Relaxed structures from a DFT study of a free-standing 1.02 nm thick (001) film of TiAl (P4/mmm); indices of the four-atom cell, 5 atomic layers, both faces Al-terminated

They can include metastable forms, forms that only their symmetry keeps from distorting, and reference structures, such as a clean host or a free molecule. Many lattices were held, and may come from another functional.

A film (3 Al and 2 Ti atoms), relaxed in PBEsol:
5
Lattice="2.8119 0 0 0 2.8119 0 0 0 23.1" pbc="T T F"
Al 0 0 7.644
Ti 1.406 1.406 9.524
Al 0 0 11.55
Ti 1.406 1.406 13.576
Al 0 0 15.456

A film (3 Al and 2 Ti atoms), relaxed in r2SCAN:
5
Lattice="2.8119 0 0 0 2.8119 0 0 0 23.1" pbc="T T F"
Al 0 0 7.625
Ti 1.406 1.406 9.498
Al 0 0 11.55
Ti 1.406 1.406 13.602
Al 0 0 15.475
